Relaxed structures from a DFT study of these cases:
- the reaction Hf* + H(Me2amd)(g) → Hf(Me2amd)* + H* (on O) (Me2amd = N,N'-dimethylacetamidinate) at a top Hf atom (originally bonded to 5 O) on bare amorphous HfO2
- a top Hf atom (originally bonded to 5 O) carrying 1 Me2amd (the surface has 1 H on its O atoms; Me2amd = N,N'-dimethylacetamidinate) on bare amorphous HfO2

They can include metastable forms and reference structures, such as a clean host or a free molecule. Learned potentials proposed many of the starting structures, and made any amorphous part.

A slab (C4H16Hf28N2O59), relaxed in r2SCAN+rVV10 with the first 49 atoms held:
109
Lattice="11.0452 0 0 -0.3012 10.8186 0 0 0 30" pbc="T T F"
H 3.936 6.808 6
O 4.147 7.473 6.655
H 0.503 1.544 7.021
H 2.618 3.776 7.005
O 1.034 0.885 7.479
O 1.971 3.436 7.627
H 6.892 8.544 7.691
O 1.544 9.102 7.87
O 9.528 8.735 8.066
Hf 3.057 7.979 8.209
H 4.377 10.627 8.22
O 2.018 6.307 8.3
O 4.565 9.685 8.312
O 6.901 8.257 8.61
Hf -0.088 9.996 8.559
O 10.165 4.413 8.75
Hf 2.333 1.742 8.914
O 4.261 1.958 8.916
Hf 1.026 4.792 8.981
H 6.879 6.044 8.958
O 9.872 0.572 9.287
O 6.962 5.309 9.578
O 7.571 2.533 9.751
Hf 8.725 8.243 9.782
O 1.72 0.124 9.932
Hf 5.617 9.168 10.042
O 1.548 3.061 10.13
Hf 8.717 4.309 10.109
O 3.958 7.954 10.117
Hf 5.618 2.347 10.356
O 9.403 6.454 10.389
O 10.53 9.066 10.431
O 5.564 0.263 10.567
Hf 8.797 1.012 10.78
O 7.66 9.826 10.836
O 0.983 5.385 10.872
O 5.046 4.194 10.951
O 6.887 7.56 10.973
O 9.74 2.813 11.216
Hf 6.206 5.764 11.69
O 1.466 8.172 11.661
Hf 0.733 10.249 11.7
Hf -0.152 6.857 11.828
Hf 0.517 3.438 11.92
O 7.726 4.499 11.956
O 4.279 2.079 12.061
O 6.846 1.814 12.203
Hf 3.387 7.977 12.179
O 5.192 9.052 12.168
O 9.942 0.185 12.284
O 4.172 6.133 12.321
O 0.995 1.487 12.367
O 2.81 10.203 12.544
Hf 5.13 0.285 12.646
O 10.318 5.059 12.605
Hf 4.019 3.953 12.749
Hf 7.395 8.72 12.747
O 9.417 8.084 12.844
O 2.054 4.086 13.132
O 6.77 6.894 13.417
Hf 7.48 3.132 13.61
O 5.768 4.441 13.635
O 6.688 10.448 13.57
O 0.472 9.931 13.725
Hf 10.752 1.052 14.019
O 0.481 6.854 13.976
O -0.066 3.134 14.137
O 3.025 8.14 14.235
O 8.75 1.667 14.4
O 4.489 0.141 14.558
O 3.842 2.818 14.593
Hf 10.403 5.17 14.599
O 8.407 4.727 14.677
Hf 10.284 8.554 14.809
Hf 2.285 10.053 14.764
Hf 1.926 3.282 14.994
O 7.925 8.666 14.954
O 1.517 1.263 15.119
O 6.331 2.564 15.196
Hf 7.589 6.537 15.199
O 3.379 5.208 15.26
Hf 7.672 10.775 15.26
O 9.691 10.455 15.433
Hf 2.104 6.801 15.595
Hf 5.08 4.263 15.749
O 9.578 6.788 15.69
O 0.916 4.881 15.83
O 1.017 8.681 15.846
H 5.157 8.65 16.028
Hf 5.001 1.278 16.159
O 6.292 5.728 16.366
O 6.649 0.281 16.653
O 3.049 10.804 16.704
N 3.621 7.647 16.974
C 4.869 8.357 17.041
O 4.533 2.959 17.138
H 2.701 0.077 17.406
H 5.672 7.744 17.464
H 4.795 9.275 17.627
N 1.882 6.583 17.775
C 3.023 7.191 18.067
H 0.185 5.509 18.241
C 1.039 5.95 18.754
H 1.552 5.144 19.293
C 3.599 7.345 19.437
H 0.653 6.662 19.493
H 4.585 6.878 19.476
H 3.742 8.404 19.661
H 2.965 6.901 20.2

A slab (C4H16Hf28N2O59), relaxed in r2SCAN+rVV10 with the first 49 atoms held:
109
Lattice="11.0452 0 0 -0.3012 10.8186 0 0 0 30" pbc="T T F"
H 3.936 6.808 6
O 4.147 7.473 6.655
H 0.503 1.544 7.021
H 2.618 3.776 7.005
O 1.034 0.885 7.479
O 1.971 3.436 7.627
H 6.892 8.544 7.691
O 1.544 9.102 7.87
O 9.528 8.735 8.066
Hf 3.057 7.979 8.209
H 4.377 10.627 8.22
O 2.018 6.307 8.3
O 4.565 9.685 8.312
O 6.901 8.257 8.61
Hf -0.088 9.996 8.559
O 10.165 4.413 8.75
Hf 2.333 1.742 8.914
O 4.261 1.958 8.916
Hf 1.026 4.792 8.981
H 6.879 6.044 8.958
O 9.872 0.572 9.287
O 6.962 5.309 9.578
O 7.571 2.533 9.751
Hf 8.725 8.243 9.782
O 1.72 0.124 9.932
Hf 5.617 9.168 10.042
O 1.548 3.061 10.13
Hf 8.717 4.309 10.109
O 3.958 7.954 10.117
Hf 5.618 2.347 10.356
O 9.403 6.454 10.389
O 10.53 9.066 10.431
O 5.564 0.263 10.567
Hf 8.797 1.012 10.78
O 7.66 9.826 10.836
O 0.983 5.385 10.872
O 5.046 4.194 10.951
O 6.887 7.56 10.973
O 9.74 2.813 11.216
Hf 6.206 5.764 11.69
O 1.466 8.172 11.661
Hf 0.733 10.249 11.7
Hf -0.152 6.857 11.828
Hf 0.517 3.438 11.92
O 7.726 4.499 11.956
O 4.279 2.079 12.061
O 6.846 1.814 12.203
Hf 3.387 7.977 12.179
O 5.192 9.052 12.168
O 9.946 0.175 12.288
O 4.165 6.13 12.312
O 0.985 1.483 12.375
Hf 5.142 0.298 12.648
O 10.282 5.038 12.564
O 2.808 10.194 12.555
Hf 7.387 8.722 12.74
Hf 3.988 3.966 12.789
O 9.407 8.085 12.841
O 2.026 4.045 13.167
O 6.76 6.894 13.413
Hf 7.491 3.111 13.593
O 5.776 4.405 13.642
O 6.691 10.452 13.563
O 0.486 9.903 13.736
O 0.451 6.868 13.89
Hf 10.771 1.049 14.027
O 10.951 3.128 14.218
O 3.084 8.131 14.253
O 8.77 1.651 14.39
O 4.476 0.169 14.547
Hf 10.315 5.148 14.532
O 3.815 2.805 14.716
O 8.332 4.719 14.72
Hf 2.31 10.068 14.749
Hf 10.281 8.538 14.794
O 7.919 8.669 14.941
O 3.468 5.247 15.045
O 1.535 1.219 15.134
O 6.338 2.471 15.124
Hf 1.913 3.29 15.158
Hf 7.544 6.562 15.206
Hf 7.688 10.769 15.247
Hf 2.058 6.703 15.388
O 9.707 10.431 15.439
O 9.553 6.786 15.647
Hf 5.111 4.23 15.732
O 0.872 5.053 15.657
O 1.073 8.553 15.857
Hf 5.067 1.236 16.196
O 6.185 5.823 16.349
O 6.68 0.199 16.666
O 3.155 10.637 16.712
O 4.872 2.923 17.212
N 2.2 3.779 17.362
N 2.54 6.119 17.449
H 1.825 1.734 17.492
H 3.207 8.097 17.531
H 2.599 10.569 17.492
C 2.469 4.908 18.031
C 2.059 2.563 18.162
C 3.07 7.25 18.21
H 4.051 7.039 18.643
H 2.976 2.311 18.705
H 1.232 2.637 18.876
H 2.39 7.591 18.999
C 2.754 4.789 19.505
H 3.657 4.19 19.646
H 1.941 4.266 20.01
H 2.891 5.748 19.988

A slab (C4H16Hf28N2O59), relaxed in r2SCAN+rVV10 with the first 49 atoms held:
109
Lattice="11.0452 0 0 -0.3012 10.8186 0 0 0 30" pbc="T T F"
H 3.936 6.808 6
O 4.147 7.473 6.655
H 0.503 1.544 7.021
H 2.618 3.776 7.005
O 1.034 0.885 7.479
O 1.971 3.436 7.627
H 6.892 8.544 7.691
O 1.544 9.102 7.87
O 9.528 8.735 8.066
Hf 3.057 7.979 8.209
H 4.377 10.627 8.22
O 2.018 6.307 8.3
O 4.565 9.685 8.312
O 6.901 8.257 8.61
Hf -0.088 9.996 8.559
O 10.165 4.413 8.75
Hf 2.333 1.742 8.914
O 4.261 1.958 8.916
Hf 1.026 4.792 8.981
H 6.879 6.044 8.958
O 9.872 0.572 9.287
O 6.962 5.309 9.578
O 7.571 2.533 9.751
Hf 8.725 8.243 9.782
O 1.72 0.124 9.932
Hf 5.617 9.168 10.042
O 1.548 3.061 10.13
Hf 8.717 4.309 10.109
O 3.958 7.954 10.117
Hf 5.618 2.347 10.356
O 9.403 6.454 10.389
O 10.53 9.066 10.431
O 5.564 0.263 10.567
Hf 8.797 1.012 10.78
O 7.66 9.826 10.836
O 0.983 5.385 10.872
O 5.046 4.194 10.951
O 6.887 7.56 10.973
O 9.74 2.813 11.216
Hf 6.206 5.764 11.69
O 1.466 8.172 11.661
Hf 0.733 10.249 11.7
Hf -0.152 6.857 11.828
Hf 0.517 3.438 11.92
O 7.726 4.499 11.956
O 4.279 2.079 12.061
O 6.846 1.814 12.203
Hf 3.387 7.977 12.179
O 5.192 9.052 12.168
O 9.945 0.179 12.285
O 4.167 6.134 12.334
O 0.994 1.486 12.365
O 2.827 10.208 12.505
Hf 5.127 0.295 12.622
O 10.326 5.073 12.617
Hf 4.011 3.954 12.748
Hf 7.349 8.724 12.744
O 9.39 8.083 12.814
O 2.042 4.118 13.135
O 6.739 6.893 13.421
Hf 7.455 3.106 13.629
O 5.764 4.424 13.639
O 6.676 10.454 13.565
O 0.467 9.897 13.757
Hf 10.75 1.036 14.018
O 0.448 6.896 14.017
O -0.07 3.132 14.134
O 2.964 8.154 14.261
O 8.762 1.671 14.403
O 4.507 0.233 14.504
O 3.811 2.841 14.557
Hf 10.387 5.173 14.606
O 8.396 4.712 14.681
Hf 10.145 8.555 14.724
Hf 2.358 10.172 14.82
O 7.922 8.667 14.912
Hf 1.918 3.277 14.989
O 1.521 1.261 15.089
O 6.323 2.473 15.193
Hf 7.541 6.488 15.2
O 3.395 5.179 15.327
Hf 7.631 10.809 15.262
O 9.652 10.444 15.435
Hf 2.15 6.728 15.56
O 9.526 6.795 15.683
Hf 5.098 4.119 15.765
O 0.908 4.882 15.818
O 0.94 8.696 15.965
H 5.151 8.556 16.111
Hf 4.897 1.082 16.299
O 6.276 5.642 16.368
O 3.05 10.695 16.633
O 6.625 0.159 16.692
H 0.936 8.841 16.919
N 3.549 7.614 17.009
C 4.83 8.258 17.112
O 4.512 2.865 17.157
H 5.591 7.599 17.541
N 1.742 6.622 17.75
H 4.773 9.17 17.709
C 2.952 7.079 18.063
H -0.004 5.606 18.19
C 0.968 5.792 18.643
H 1.437 4.818 18.829
H 4.502 6.351 19.314
C 3.606 6.971 19.401
H 0.797 6.28 19.608
H 3.932 7.958 19.735
H 2.949 6.534 20.147
